Relaxed structures from a DFT study of the gas-phase protolysis TiF4 + H2O2 → Ti(OOH)F3 + HF

They can include metastable forms and fragments. Learned potentials proposed many of the starting structures.

A free molecule (3 F, 1 H, 2 O and 1 Ti atoms, singlet), relaxed in ωB97X-D3(BJ):
7
pbc="F F F"
Ti 0.156 0.539 0.341
F 1.498 0.102 1.383
F 0.306 2.248 -0.024
F -1.428 0.301 1.076
O 0.237 -0.162 -1.362
O 0.071 -1.378 -0.603
H -0.841 -1.649 -0.811

The reactants' complex (4 F, 2 H, 2 O and 1 Ti atoms, singlet), relaxed in ωB97X-D3(BJ):
9
pbc="F F F"
Ti -0.114 0.205 1.086
F 0.137 0.94 2.65
F -1.854 0.156 0.972
F 0.695 -1.346 1.324
F 0.67 1.425 0.047
O -0.213 -0.801 -1.011
H 0.493 -1.454 -1.15
O -0.119 0.042 -2.151
H 0.306 0.833 -1.766
